Relaxed structures: Pnma BeAl2O4(100) on Cmc21 SrBi2Ta2O9(110)

3 cells of BeAl2O4(100) on 1 of SrBi2Ta2O9(110), with [010] along [001]; the film is strained by +1.1% and −4.2% in the plane and +1.0% along its normal. The learned potential PET-MAD placed the film on the substrate, for up to three pairs of terminations. DFT then relaxed up to 6 Å on each side of the interface, with the rest of the substrate held and the rest of the film rigid, and the same atoms of each slab alone.

The interface (Al48Be24Bi16O168Sr8Ta16), relaxed in r2SCAN+rVV10:
280
Lattice="5.518 0 0 0 12.6828 0 0 0 56" pbc="T T F"
O 1.288 2.88 7.497
O 1.29 6.803 8.332
Bi 5.273 12.46 8.349
O 3.264 0.934 8.396
Ta 2.679 2.717 8.643
O 3.148 4.703 8.569
Sr 0.076 4.666 8.762
O 1.182 10.9 9.111
O 4.048 10.924 9.116
Ta 2.616 6.498 9.52
O 4.353 2.807 10.032
O 1.596 2.759 10.157
O 2.967 8.201 10.212
Bi 5.343 9.416 10.169
O 0.129 0.379 10.344
Bi 2.545 11.751 10.501
O 1.507 5.699 10.778
O 4.311 5.867 10.753
Ta 0.049 2.052 11.298
O 1.322 10.308 11.722
O 4.072 10.301 11.78
Sr 2.893 3.949 11.878
O 0.139 3.878 12.112
Ta 0.047 5.983 12.195
O 0.293 7.828 12.24
O 1.54 1.565 12.597
Bi 2.533 8.765 12.631
O 4.296 1.582 12.676
O 1.605 5.697 13.459
Bi 5.305 11.14 13.551
O 4.364 5.646 13.69
O 2.911 12.071 13.947
Ta 2.833 1.266 14.018
O 2.891 3.369 14.244
O 1.296 9.641 14.406
Sr 0.034 3.321 14.458
O 4.055 9.617 14.512
Ta 2.833 5.368 14.935
O 1.41 1.364 15.36
O 4.169 1.327 15.525
O 2.911 7.098 15.67
Bi 5.305 8.108 15.708
Bi 2.546 10.609 15.925
O 0.152 11.62 15.962
O 1.41 4.707 16.108
O 4.169 4.671 16.272
Ta 0.073 0.667 16.698
O 1.296 9.101 17.12
Sr 2.792 2.714 17.175
O 4.055 9.077 17.227
O 0.132 2.666 17.388
Ta 0.073 4.769 17.615
O 0.152 6.647 17.685
O 1.605 0.389 17.943
Bi 2.546 7.578 18.082
O 4.364 0.338 18.173
O 1.605 4.49 18.859
Bi 5.305 9.933 18.951
O 4.364 4.439 19.09
O 2.911 10.864 19.347
Ta 2.833 0.059 19.418
O 2.891 2.162 19.644
O 1.296 8.434 19.806
Sr 0.034 2.114 19.858
O 4.055 8.41 19.912
Ta 2.833 4.161 20.334
O 1.41 0.157 20.76
O 4.169 0.12 20.925
O 2.911 5.891 21.07
Bi 5.305 6.901 21.108
Bi 2.546 9.402 21.324
O 0.152 10.413 21.362
O 1.41 3.501 21.507
O 4.169 3.464 21.672
Ta 0.073 12.143 22.098
O 1.296 7.894 22.52
Sr 2.792 1.507 22.575
O 4.055 7.87 22.626
O 0.132 1.459 22.788
Ta 0.073 3.562 23.015
O 0.152 5.44 23.085
O 1.605 11.865 23.343
Bi 2.546 6.371 23.482
O 4.364 11.813 23.573
O 4.138 3.261 24.276
Bi 5.22 8.666 24.41
O 1.381 3.23 24.538
O 3.026 9.697 24.763
Ta 2.788 11.566 24.833
O 2.842 0.921 24.996
Sr 0.138 0.755 25.063
O 1.287 7.241 25.241
O 3.977 7.223 25.393
Ta 2.896 2.971 25.752
O 1.283 11.44 26.015
O 3.97 11.655 26.517
O 4.625 2.223 26.587
O 3.113 4.547 26.648
Bi 2.44 8.262 26.694
O 0.208 9.228 26.918
Bi 5.364 5.867 27.172
O 2.084 2.111 27.371
Ta 5.441 11.032 27.424
O 0.535 0.166 28.021
Ta 0.251 2.19 27.98
O 1.629 6.708 28.087
O 0.432 4.045 28.278
O 4.473 6.303 29.146
Sr 2.757 0.304 29.248
O 4.823 10.747 29.173
Bi 2.528 5.134 29.434
O 4.681 1.905 29.492
Al 4.987 7.136 30.682
Al 5.114 11.267 30.82
Al 5.032 2.854 30.9
O 0.994 3.732 31.075
O 3.618 3.794 31.146
O 0.917 7.976 31.071
O 3.609 8.025 31.138
O 1.04 12.2 31.08
O 3.69 12.178 31.226
Be 2.268 7.383 31.626
O 2.294 5.815 31.687
Be 2.296 3.052 31.775
Be 2.322 11.491 31.806
O 2.338 1.558 31.852
O 5.048 5.921 32.019
O 2.28 10.025 31.961
O 5.068 10.134 32.116
O 5.083 1.689 32.157
Al 0.934 4.895 32.641
Al 0.98 0.634 32.687
Al 3.666 0.628 32.727
Al 3.65 4.904 32.682
Al 0.941 9.069 32.66
Al 3.63 9.083 32.667
O 2.29 3.805 33.28
O 2.276 7.947 33.282
O 2.303 12.236 33.339
O 5.06 3.958 33.504
O 5.049 8.179 33.545
Be 5.058 6.683 33.582
Be 5.065 10.882 33.633
O 5.085 12.404 33.559
Be 5.079 2.442 33.654
O 0.831 5.938 34.212
O 3.763 5.944 34.221
O 0.856 1.726 34.263
O 3.777 1.728 34.268
O 0.826 10.154 34.274
O 3.771 10.162 34.265
Al 2.308 2.724 34.849
Al 2.295 6.966 34.833
Al 2.299 11.15 34.842
Al 5.07 0.581 35.281
Al 5.066 4.831 35.262
Al 5.061 9.057 35.261
O 1.016 3.825 35.877
O 3.596 3.826 35.877
O 1.016 8.053 35.877
O 3.596 8.054 35.877
O 1.016 12.281 35.877
O 3.596 12.282 35.877
Be 2.298 0.326 36.547
Be 2.298 4.553 36.547
Be 2.298 8.781 36.547
O 2.304 1.841 36.568
O 2.304 6.068 36.568
O 2.304 10.296 36.568
O 5.063 1.642 36.795
O 5.063 5.87 36.795
O 5.063 10.097 36.795
Al 0.927 2.74 37.426
Al 3.685 2.741 37.426
Al 0.927 6.968 37.426
Al 3.685 6.969 37.426
Al 0.927 11.196 37.426
Al 3.685 11.196 37.426
O 2.308 3.839 38.058
O 2.308 8.067 38.058
O 2.308 12.295 38.058
Be 5.076 0.927 38.303
O 5.069 3.641 38.282
Be 5.076 5.155 38.303
O 5.069 7.869 38.282
Be 5.076 9.383 38.303
O 5.069 12.096 38.282
O 0.841 1.65 38.972
O 3.778 1.656 38.973
O 0.841 5.878 38.972
O 3.778 5.884 38.973
O 0.841 10.105 38.972
O 3.778 10.111 38.973
Al 2.31 0.651 39.585
Al 2.31 4.879 39.585
Al 2.31 9.106 39.585
Al 5.069 2.766 40.003
Al 5.069 6.993 40.003
Al 5.069 11.221 40.003
O 1.019 3.767 40.614
O 3.599 3.764 40.614
O 1.019 7.995 40.614
O 3.599 7.992 40.614
O 1.019 12.222 40.614
O 3.599 12.219 40.614
O 2.312 1.526 41.304
Be 2.317 3.04 41.284
O 2.312 5.754 41.304
Be 2.317 7.267 41.284
O 2.312 9.981 41.304
Be 2.317 11.495 41.284
O 5.071 1.725 41.53
O 5.071 5.953 41.53
O 5.071 10.181 41.53
Al 0.928 0.625 42.162
Al 3.688 0.627 42.161
Al 0.928 4.853 42.162
Al 3.688 4.854 42.161
Al 0.928 9.08 42.162
Al 3.688 9.082 42.161
O 2.305 3.755 42.792
O 2.305 7.983 42.792
O 2.305 12.21 42.792
Be 5.059 2.439 43.042
O 5.064 3.954 43.02
Be 5.059 6.667 43.042
O 5.064 8.181 43.02
Be 5.059 10.894 43.042
O 5.064 12.409 43.02
O 0.838 1.709 43.711
O 3.776 1.712 43.71
O 0.838 5.937 43.711
O 3.776 5.939 43.71
O 0.838 10.165 43.711
O 3.776 10.167 43.71
Al 2.305 2.708 44.31
Al 2.305 6.936 44.31
Al 2.305 11.163 44.31
Al 5.067 0.61 44.751
Al 5.067 4.837 44.751
Al 5.067 9.065 44.751
O 1.032 3.824 45.312
O 3.582 3.823 45.31
O 1.032 8.051 45.312
O 3.582 8.051 45.31
O 1.032 12.279 45.312
O 3.582 12.278 45.31
Be 2.308 0.326 45.901
Be 2.308 4.554 45.901
Be 2.308 8.781 45.901
O 2.308 1.826 46.104
O 2.308 6.054 46.104
O 2.308 10.281 46.104
O 5.068 1.677 46.254
O 5.068 5.904 46.254
O 5.068 10.132 46.254
Al 0.857 2.78 46.899
Al 3.759 2.781 46.897
Al 0.857 7.008 46.899
Al 3.759 7.008 46.897
Al 0.857 11.236 46.899
Al 3.759 11.236 46.897
O 2.308 3.77 47.507
O 2.308 7.998 47.507
O 2.308 12.225 47.507
O 5.067 3.742 47.638
O 5.067 7.969 47.638
O 5.067 12.197 47.638
Be 5.068 0.972 47.985
Be 5.068 5.199 47.985
Be 5.068 9.427 47.985
Al 2.309 0.911 48.498
O 0.847 1.701 48.516
O 3.772 1.701 48.517
Al 2.309 5.139 48.498
O 0.847 5.928 48.516
O 3.772 5.928 48.517
Al 2.309 9.366 48.498
O 0.847 10.156 48.516
O 3.772 10.156 48.517
